Relaxed structures from a DFT study of BBB adsorbed on Al/Sc-terminated Al3Sc(111)

They can include metastable forms and reference structures, such as a clean host or a free molecule. Learned potentials proposed many of the starting structures, and made any amorphous part.

A slab (Al48B3Sc16), relaxed in rev-vdW-DF2 with the first 32 atoms held:
67
Lattice="11.5808 0 0 -5.7904 10.0292 0 0 0 22.5" pbc="T T F"
Sc 0 0 6
Al 2.895 0 6
Sc 5.79 0 6
Al 8.686 0 6
Al -1.448 2.507 6
Al 1.448 2.507 6
Al 4.343 2.507 6
Al 7.238 2.507 6
Sc -2.895 5.015 6
Al 0 5.015 6
Sc 2.895 5.015 6
Al 5.79 5.015 6
Al -4.343 7.522 6
Al -1.448 7.522 6
Al 1.448 7.522 6
Al 4.343 7.522 6
Al 1.448 0.836 8.364
Al 4.343 0.836 8.364
Al 7.238 0.836 8.364
Al 10.133 0.836 8.364
Sc 0 3.343 8.364
Al 2.895 3.343 8.364
Sc 5.79 3.343 8.364
Al 8.686 3.343 8.364
Al -1.448 5.85 8.364
Al 1.448 5.85 8.364
Al 4.343 5.85 8.364
Al 7.238 5.85 8.364
Sc -2.895 8.358 8.364
Al 0 8.358 8.364
Sc 2.895 8.358 8.364
Al 5.79 8.358 8.364
Al 5.758 1.645 10.701
Al 0.004 1.687 10.74
Sc 2.879 1.683 10.703
Al 7.243 4.18 10.696
Al -2.899 6.747 10.741
Sc -0.012 6.69 10.706
Al 4.388 4.142 10.794
Al -1.428 4.176 10.755
Al 1.412 4.175 10.777
Al 2.906 6.712 10.787
Sc 5.813 6.658 10.765
Al -4.348 9.209 10.765
Al -1.487 9.191 10.792
Al 1.463 9.164 10.759
Al 4.337 9.165 10.762
Sc 8.694 1.656 10.886
Al 6.896 2.654 12.955
Sc -2.92 5.093 13.038
Sc 5.834 0.026 13.087
Sc 11.488 0.09 13.092
Sc 2.891 5.024 13.053
Al -4.298 7.677 13.173
Al 2.877 9.587 13.204
Al 2.882 0.028 13.257
Al 1.455 2.544 13.26
Al 4.247 2.519 13.29
Al -1.256 2.747 13.275
Al 0.022 5.085 13.25
Al 1.359 7.459 13.284
Al 4.411 7.469 13.283
Al -1.477 7.61 13.263
Al 5.71 5.109 13.567
B 8.632 1.521 13.79
B 8.346 2.97 14.489
B 7.247 4.094 14.581

A slab (Al48B3Sc16), relaxed in rev-vdW-DF2 with the first 32 atoms held:
67
Lattice="11.5808 0 0 -5.7904 10.0292 0 0 0 22.5" pbc="T T F"
Sc 0 0 6
Al 2.895 0 6
Sc 5.79 0 6
Al 8.686 0 6
Al -1.448 2.507 6
Al 1.448 2.507 6
Al 4.343 2.507 6
Al 7.238 2.507 6
Sc -2.895 5.015 6
Al 0 5.015 6
Sc 2.895 5.015 6
Al 5.79 5.015 6
Al -4.343 7.522 6
Al -1.448 7.522 6
Al 1.448 7.522 6
Al 4.343 7.522 6
Al 1.448 0.836 8.364
Al 4.343 0.836 8.364
Al 7.238 0.836 8.364
Al 10.133 0.836 8.364
Sc 0 3.343 8.364
Al 2.895 3.343 8.364
Sc 5.79 3.343 8.364
Al 8.686 3.343 8.364
Al -1.448 5.85 8.364
Al 1.448 5.85 8.364
Al 4.343 5.85 8.364
Al 7.238 5.85 8.364
Sc -2.895 8.358 8.364
Al 0 8.358 8.364
Sc 2.895 8.358 8.364
Al 5.79 8.358 8.364
Al -0.002 1.701 10.749
Al 5.81 1.668 10.733
Al 4.339 4.181 10.736
Sc -0.013 6.698 10.707
Sc 5.784 6.701 10.723
Sc 2.893 1.687 10.767
Sc 8.702 1.686 10.763
Al -1.455 4.196 10.767
Al 1.384 4.159 10.791
Al 7.199 4.165 10.756
Al -2.91 6.712 10.793
Al 2.881 6.712 10.753
Al -4.322 9.194 10.764
Al -1.478 9.178 10.753
Al 1.479 9.168 10.752
Al 4.314 9.181 10.762
Sc 0.019 9.965 13.045
Sc 0.012 0.024 13.053
Al 4.439 2.407 13.083
Sc 2.869 5.023 13.066
Sc 8.567 4.965 13.13
Al 7.426 2.328 13.227
Al -1.325 2.563 13.223
Al -0.086 5.052 13.207
Al 5.715 5.27 13.218
Al 1.438 7.524 13.232
Al 4.287 7.598 13.23
Al -1.496 7.509 13.264
Al -4.304 7.596 13.261
Al 2.895 9.929 13.261
Al -2.895 10.016 13.264
Al 1.443 2.485 13.559
B 6.123 3.491 14.343
B 3.092 3.3 14.601
B 4.587 3.818 14.696
